Relaxed structures: Pm-3n Nb3Sn(110) on Fm-3m TiN(100)

2 cells of Nb3Sn(110) on 9 of TiN(100), with [1-1-1] along [011]; the film is strained by +3.9% and −2.0% in the plane and −0.6% along its normal. The learned potential PET-MAD placed the film on the substrate, for up to three pairs of terminations. DFT then relaxed up to 6 Å on each side of the interface, with the rest of the substrate held and the rest of the film rigid, and the same atoms of each slab alone.

The interface (54 N, 48 Nb, 16 Sn and 54 Ti atoms), relaxed in r2SCAN+rVV10:
172
Lattice="-8.9787 0 0 -2.9929 -8.9787 0 0 0 40.32" pbc="T T F"
N -8.977 -5.986 6.996
N -5.984 -5.986 6.996
N -2.992 -5.986 6.996
N -8.977 -2.993 6.996
N -5.984 -2.993 6.996
N -2.992 -2.993 6.996
N -8.977 0 6.996
N -5.984 0 6.996
N -2.991 0 6.996
Ti -10.475 -7.485 7.178
Ti -7.482 -7.485 7.178
Ti -4.489 -7.485 7.178
Ti -7.482 -4.492 7.178
Ti -4.489 -4.492 7.178
Ti -1.496 -4.492 7.178
Ti -7.482 -1.499 7.178
Ti -4.489 -1.499 7.178
Ti -1.496 -1.499 7.178
N -10.475 -7.484 9.159
N -7.482 -7.484 9.159
N -4.49 -7.484 9.159
Ti -8.981 -5.988 9.179
Ti -5.988 -5.988 9.179
Ti -2.995 -5.988 9.179
N -7.482 -4.491 9.159
N -4.49 -4.491 9.159
N -1.497 -4.491 9.159
Ti -8.981 -2.995 9.179
Ti -5.988 -2.995 9.179
Ti -2.995 -2.995 9.179
N -7.483 -1.498 9.159
N -4.49 -1.498 9.159
N -1.497 -1.498 9.159
Ti -5.988 -0.002 9.179
Ti -2.995 -0.002 9.179
Ti -0.002 -0.002 9.179
Ti -10.478 -7.482 11.259
Ti -7.485 -7.482 11.259
Ti -4.492 -7.482 11.259
N -8.979 -5.987 11.289
N -5.986 -5.987 11.289
N -2.993 -5.987 11.289
Ti -7.485 -4.49 11.259
Ti -4.492 -4.49 11.259
Ti -1.499 -4.49 11.259
N -8.979 -2.994 11.289
N -5.986 -2.994 11.289
N -2.993 -2.994 11.289
Ti -7.485 -1.497 11.259
Ti -4.492 -1.497 11.259
Ti -1.499 -1.497 11.259
N -5.986 -0.001 11.289
N -2.993 -0.001 11.289
N -0.001 -0.001 11.289
N -7.483 -4.499 13.342
Ti -5.992 -8.975 13.395
N -10.478 -7.489 13.387
N -7.482 -7.489 13.397
N -4.492 -7.482 13.393
Ti -8.981 -6 13.391
Ti -5.99 -5.993 13.384
Ti -2.992 -5.992 13.385
N -4.487 -4.497 13.379
N -1.501 -4.5 13.377
Ti -8.984 -3.006 13.38
Ti -5.983 -2.993 13.385
Ti -2.992 -2.985 13.391
N -7.483 -1.495 13.374
N -4.489 -1.494 13.364
N -1.499 -1.495 13.383
Ti -5.98 0.001 13.388
Ti -0.006 -0.005 13.385
Ti -7.487 -4.504 15.415
Ti -10.493 -7.502 15.549
N -8.982 -6.005 15.495
N -5.988 -5.989 15.512
N -2.991 -5.992 15.519
Ti -10.475 -4.517 15.502
Ti -4.478 -4.514 15.507
N -8.981 -2.998 15.466
N -5.986 -2.998 15.45
N -2.986 -3.001 15.473
Ti -7.493 -1.47 15.499
Ti -4.48 -1.495 15.462
Ti -1.499 -1.475 15.518
N -5.979 -0.009 15.535
N -2.995 -0.004 15.547
N -0.012 -0.005 15.516
Ti -7.48 -7.492 15.56
Ti -4.486 -7.486 15.56
Ti -6.03 -3.016 17.446
Ti -8.93 -5.971 17.534
N -7.491 -4.482 17.505
Ti -8.968 -3.081 17.49
Ti -2.938 -2.981 17.5
N -10.496 -7.518 17.572
N -4.504 -7.466 17.603
Ti -6.03 -5.874 17.599
Ti -3.001 -5.901 17.642
N -4.491 -4.428 17.613
N -7.486 -1.528 17.564
N -4.488 -1.545 17.616
Ti -0.038 -0.049 17.611
N -7.501 -7.458 17.738
N -10.438 -4.524 17.69
N -1.506 -1.53 17.664
Ti -5.914 -0.101 17.659
Ti -3.052 -0.027 17.65
Nb -10.492 -7.514 19.616
Nb -4.454 -3.544 19.609
Nb -7.694 -1.887 19.62
Nb -4.696 -7.289 19.666
Nb -1.469 -1.852 19.827
Nb -7.636 -7.217 19.912
Nb -10.069 -4.715 19.916
Nb -3.398 -0.46 20.674
Nb -6.345 -4.413 21.092
Nb -3.364 -5.515 21.299
Nb -6.228 -0.809 21.297
Nb -3.166 -8.772 21.426
Sn -8.632 -2.714 22.21
Sn -5.609 -7.138 22.346
Sn -9.923 -7.008 22.31
Sn -4.119 -2.703 22.351
Nb -7.825 -8.881 23.219
Nb -7.739 -5.327 23.163
Nb -1.883 -4.375 23.21
Nb -1.811 -0.904 23.184
Nb -4.858 -4.879 24.095
Nb -7.838 -0.364 24.056
Nb -3.296 -7.085 24.202
Nb -6.357 -2.617 24.207
Nb -6.352 -7.619 25.065
Nb -9.322 -6.543 25.059
Nb -9.344 -3.13 25.065
Nb -3.336 -2.054 25.059
Sn -7.089 -4.836 25.981
Sn -2.601 -4.838 25.981
Sn -5.594 -0.349 25.981
Sn -1.103 -0.347 25.981
Nb -10.84 -7.619 26.899
Nb -4.832 -6.544 26.901
Nb -4.854 -3.13 26.899
Nb -7.825 -2.055 26.901
Nb -7.839 -7.082 27.799
Nb -1.853 -2.593 27.799
Nb -9.336 -4.836 27.878
Nb -3.35 -0.347 27.878
Nb -3.344 -8.795 28.805
Nb -3.355 -5.365 28.809
Nb -6.337 -4.306 28.805
Nb -6.348 -0.876 28.809
Sn -10.095 -7.084 29.669
Sn -5.583 -7.079 29.67
Sn -8.576 -2.59 29.67
Sn -4.109 -2.595 29.669
Nb -7.776 -8.733 30.631
Nb -7.903 -5.424 30.628
Nb -1.79 -4.244 30.631
Nb -1.917 -0.934 30.628
Nb -4.846 -4.838 31.47
Nb -7.839 -0.348 31.47
Nb -3.351 -7.078 31.574
Nb -6.344 -2.589 31.574
Nb -6.277 -7.561 32.472
Nb -9.395 -6.593 32.469
Nb -9.27 -3.071 32.472
Nb -3.409 -2.104 32.469
Sn -7.104 -4.86 33.365
Sn -2.586 -4.811 33.366
Sn -1.118 -0.37 33.365
Sn -5.579 -0.322 33.366

The strained slab of Pm-3n Nb3Sn(110) alone (48 Nb and 16 Sn atoms), relaxed in r2SCAN+rVV10:
64
Lattice="-8.9787 0 0 -2.9929 -8.9787 0 0 0 26.88" pbc="T T F"
Nb -10.624 -7.599 6.552
Nb -5.007 -6.742 6.551
Nb -4.639 -3.11 6.552
Nb -8 -2.252 6.551
Nb -7.82 -7.16 7.458
Nb -9.319 -4.916 7.507
Nb -1.834 -2.67 7.458
Nb -3.333 -0.426 7.507
Nb -3.279 -8.834 8.041
Nb -3.382 -5.491 8.042
Nb -6.272 -4.345 8.041
Nb -6.375 -1.002 8.042
Sn -10.105 -7.185 9.267
Sn -5.536 -7.14 9.268
Sn -8.528 -2.651 9.268
Sn -4.119 -2.695 9.267
Nb -7.791 -8.87 10.075
Nb -7.849 -5.454 10.075
Nb -1.805 -4.381 10.075
Nb -1.863 -0.964 10.075
Nb -4.827 -4.917 11.011
Nb -7.82 -0.428 11.011
Nb -3.331 -7.162 11.147
Nb -6.324 -2.673 11.147
Nb -6.335 -7.699 11.988
Nb -9.305 -6.624 11.982
Nb -9.327 -3.21 11.988
Nb -3.319 -2.135 11.982
Sn -7.072 -4.917 12.904
Sn -2.584 -4.919 12.904
Sn -5.577 -0.429 12.904
Sn -1.086 -0.427 12.904
Nb -10.823 -7.699 13.822
Nb -4.816 -6.625 13.824
Nb -4.837 -3.21 13.822
Nb -7.808 -2.135 13.824
Nb -7.822 -7.162 14.722
Nb -1.837 -2.673 14.722
Nb -9.319 -4.917 14.8
Nb -3.333 -0.427 14.8
Nb -3.328 -8.875 15.728
Nb -3.338 -5.445 15.732
Nb -6.32 -4.386 15.728
Nb -6.331 -0.956 15.732
Sn -10.078 -7.164 16.592
Sn -5.567 -7.16 16.593
Sn -8.559 -2.67 16.593
Sn -4.092 -2.675 16.592
Nb -7.759 -8.813 17.554
Nb -7.886 -5.504 17.551
Nb -1.773 -4.324 17.554
Nb -1.901 -1.015 17.551
Nb -4.829 -4.918 18.393
Nb -7.822 -0.429 18.393
Nb -3.334 -7.159 18.497
Nb -6.327 -2.669 18.497
Nb -6.26 -7.641 19.395
Nb -9.378 -6.673 19.392
Nb -9.253 -3.152 19.395
Nb -3.392 -2.184 19.392
Sn -7.087 -4.94 20.288
Sn -2.569 -4.891 20.289
Sn -1.101 -0.451 20.288
Sn -5.562 -0.402 20.289

The interface (54 N, 48 Nb, 16 Sn and 54 Ti atoms), relaxed in r2SCAN+rVV10:
172
Lattice="-8.9787 0 0 -2.9929 -8.9787 0 0 0 40.32" pbc="T T F"
N -8.977 -5.986 6.813
N -5.984 -5.986 6.813
N -2.992 -5.986 6.813
N -8.977 -2.993 6.813
N -5.984 -2.993 6.813
N -2.992 -2.993 6.813
N -8.977 0 6.813
N -5.984 0 6.813
N -2.991 0 6.813
Ti -10.475 -7.485 6.996
Ti -7.482 -7.485 6.996
Ti -4.489 -7.485 6.996
Ti -7.482 -4.492 6.996
Ti -4.489 -4.492 6.996
Ti -1.496 -4.492 6.996
Ti -7.482 -1.499 6.996
Ti -4.489 -1.499 6.996
Ti -1.496 -1.499 6.996
N -10.475 -7.484 8.976
N -7.482 -7.484 8.976
N -4.49 -7.484 8.976
Ti -8.981 -5.988 8.997
Ti -5.988 -5.988 8.997
Ti -2.995 -5.988 8.997
N -7.482 -4.491 8.976
N -4.49 -4.491 8.976
N -1.497 -4.491 8.976
Ti -8.981 -2.995 8.997
Ti -5.988 -2.995 8.997
Ti -2.995 -2.995 8.997
N -7.483 -1.498 8.976
N -4.49 -1.498 8.976
N -1.497 -1.498 8.976
Ti -5.988 -0.002 8.997
Ti -2.995 -0.002 8.997
Ti -0.002 -0.002 8.997
Ti -10.478 -7.482 11.077
Ti -7.485 -7.482 11.077
Ti -4.492 -7.482 11.077
N -8.979 -5.987 11.106
N -5.986 -5.987 11.106
N -2.993 -5.987 11.106
Ti -7.485 -4.49 11.077
Ti -4.492 -4.49 11.077
Ti -1.499 -4.49 11.077
N -8.979 -2.994 11.106
N -5.986 -2.994 11.106
N -2.993 -2.994 11.106
Ti -7.485 -1.497 11.077
Ti -4.492 -1.497 11.077
Ti -1.499 -1.497 11.077
N -5.986 -0.001 11.106
N -2.993 -0.001 11.106
N -0.001 -0.001 11.106
Ti -8.989 -8.974 13.197
Ti -2.99 -8.963 13.211
N -10.479 -7.48 13.217
N -7.487 -7.482 13.205
N -4.49 -7.482 13.199
Ti -8.992 -5.994 13.208
Ti -5.987 -5.988 13.219
Ti -2.988 -5.984 13.215
N -10.474 -4.494 13.182
N -7.489 -4.497 13.201
N -4.492 -4.495 13.205
Ti -8.981 -2.997 13.202
Ti -5.985 -2.995 13.202
Ti -2.993 -3.009 13.192
N -7.485 -1.496 13.2
N -4.492 -1.497 13.162
N -1.495 -1.496 13.189
Ti -2.998 -0.003 13.195
Ti -4.489 -1.501 15.226
N -5.988 -8.976 15.304
Ti -4.497 -7.471 15.331
N -5.997 -5.985 15.333
Ti -10.476 -4.5 15.272
Ti -7.498 -4.503 15.338
N -8.978 -2.997 15.316
N -5.993 -3.004 15.3
N -2.993 -2.999 15.311
Ti -7.483 -1.502 15.347
Ti -1.494 -1.488 15.32
N -5.994 0.001 15.326
N -0.001 0 15.32
Ti -10.489 -7.481 15.373
Ti -7.496 -7.483 15.358
N -8.989 -5.998 15.359
N -2.999 -5.987 15.364
Ti -4.49 -4.504 15.357
N -4.487 -1.512 17.253
Ti -11.951 -8.976 17.389
N -4.51 -7.462 17.416
Ti -6.02 -6 17.393
N -7.511 -4.499 17.423
N -1.508 -4.505 17.353
Ti -9.004 -2.99 17.369
Ti -5.924 -2.965 17.352
Ti -3.017 -2.971 17.388
N -7.477 -1.518 17.436
N -1.492 -1.484 17.363
Ti -3.041 -0.063 17.361
Ti -5.951 -0.05 17.422
N -7.499 -7.5 17.458
Ti -9.026 -6.009 17.454
Ti -2.973 -5.933 17.468
N -4.504 -4.492 17.505
N -10.499 -7.499 17.588
Nb -4.607 -7.524 19.515
Nb -7.458 -4.427 19.528
Nb -1.473 -1.16 19.499
Nb -7.57 -7.651 19.621
Nb -7.269 -1.608 19.573
Nb -4.777 -4.427 19.663
Sn -1.433 -3.949 19.698
Nb -10.573 -7.824 19.778
Sn -4.465 -1.599 19.802
Nb -2.945 -5.883 20.925
Nb -8.956 -5.492 21.549
Nb -9.06 -2.132 21.619
Nb -6.116 -6.506 21.651
Nb -2.874 -0.595 21.775
Sn -6.661 -3.66 22.328
Sn -8.37 -8.214 22.432
Sn -3.579 -8.177 22.443
Sn -2.296 -3.602 22.619
Nb -10.439 -6.423 23.42
Nb -4.49 -5.377 23.361
Nb -4.498 -1.889 23.416
Nb -7.484 -1.018 23.405
Nb -7.43 -5.943 24.268
Nb -1.416 -1.404 24.286
Nb -5.966 -8.164 24.385
Nb -8.914 -3.705 24.384
Nb -8.944 -8.722 25.274
Nb -2.936 -7.646 25.268
Nb -2.959 -4.233 25.274
Nb -5.929 -3.157 25.268
Sn -9.682 -5.939 26.19
Sn -5.194 -5.941 26.189
Sn -8.187 -1.452 26.189
Sn -3.696 -1.45 26.19
Nb -4.454 -8.722 27.108
Nb -7.425 -7.647 27.11
Nb -7.447 -4.233 27.108
Nb -1.44 -3.158 27.11
Nb -10.432 -8.185 28.008
Nb -4.446 -3.696 28.008
Nb -2.95 -5.939 28.086
Nb -5.943 -1.45 28.086
Nb -5.957 -6.47 29.022
Nb -8.941 -5.411 29.039
Nb -8.95 -1.98 29.022
Nb -2.955 -0.922 29.039
Sn -8.185 -8.184 29.85
Sn -3.692 -8.17 29.843
Sn -6.685 -3.681 29.843
Sn -2.2 -3.695 29.85
Nb -4.389 -5.348 30.851
Nb -7.382 -0.859 30.851
Nb -10.483 -6.531 31.003
Nb -4.497 -2.042 31.003
Nb -7.449 -5.904 31.636
Nb -1.463 -1.415 31.636
Nb -5.919 -8.136 31.718
Nb -8.912 -3.647 31.718
Nb -8.851 -8.831 32.565
Nb -3.108 -7.748 32.623
Nb -2.866 -4.341 32.565
Nb -6.101 -3.259 32.623
Sn -5.203 -5.918 33.592
Sn -8.196 -1.428 33.592

The strained slab of Pm-3n Nb3Sn(110) alone (48 Nb and 16 Sn atoms), relaxed in r2SCAN+rVV10:
64
Lattice="-8.9787 0 0 -2.9929 -8.9787 0 0 0 28" pbc="T T F"
Sn -9.784 -6.089 6.599
Sn -3.799 -1.601 6.599
Nb -7.743 -7.979 7.535
Nb -1.758 -3.49 7.535
Nb -7.399 -4.567 7.623
Nb -1.419 -0.071 7.623
Nb -10.529 -8.199 8.5
Nb -3.127 -5.952 8.531
Nb -4.543 -3.71 8.5
Nb -6.12 -1.462 8.53
Nb -6.133 -6.565 9.223
Nb -9.127 -2.073 9.224
Nb -8.983 -5.43 9.331
Nb -2.997 -0.942 9.331
Sn -8.276 -8.241 10.333
Sn -3.825 -8.236 10.325
Sn -2.291 -3.752 10.333
Sn -6.818 -3.747 10.324
Nb -10.551 -6.526 11.159
Nb -4.559 -5.478 11.159
Nb -4.566 -2.037 11.159
Nb -7.552 -0.988 11.158
Nb -7.537 -6.001 12.095
Nb -1.551 -1.512 12.095
Nb -6.046 -8.223 12.221
Nb -9.039 -3.734 12.22
Nb -9.05 -8.772 13.081
Nb -3.041 -7.696 13.075
Nb -3.064 -4.283 13.081
Nb -6.034 -3.207 13.075
Sn -9.787 -5.989 13.997
Sn -5.299 -5.991 13.997
Sn -8.292 -1.502 13.997
Sn -3.801 -1.5 13.997
Nb -4.559 -8.772 14.915
Nb -7.53 -7.697 14.918
Nb -7.552 -4.282 14.915
Nb -1.545 -3.208 14.918
Nb -10.537 -8.235 15.815
Nb -4.551 -3.746 15.815
Nb -3.055 -5.989 15.894
Nb -6.048 -1.5 15.894
Nb -6.062 -6.519 16.829
Nb -9.046 -5.461 16.847
Nb -9.055 -2.03 16.829
Nb -3.06 -0.972 16.847
Sn -8.29 -8.234 17.657
Sn -3.797 -8.22 17.651
Sn -6.79 -3.731 17.651
Sn -2.305 -3.745 17.657
Nb -4.495 -5.398 18.658
Nb -7.487 -0.909 18.658
Nb -10.588 -6.581 18.81
Nb -4.602 -2.092 18.81
Nb -7.554 -5.954 19.443
Nb -1.568 -1.465 19.443
Nb -6.024 -8.186 19.526
Nb -9.017 -3.697 19.526
Nb -8.957 -8.881 20.372
Nb -3.214 -7.798 20.431
Nb -2.971 -4.391 20.372
Nb -6.207 -3.309 20.431
Sn -5.309 -5.968 21.399
Sn -8.301 -1.478 21.399
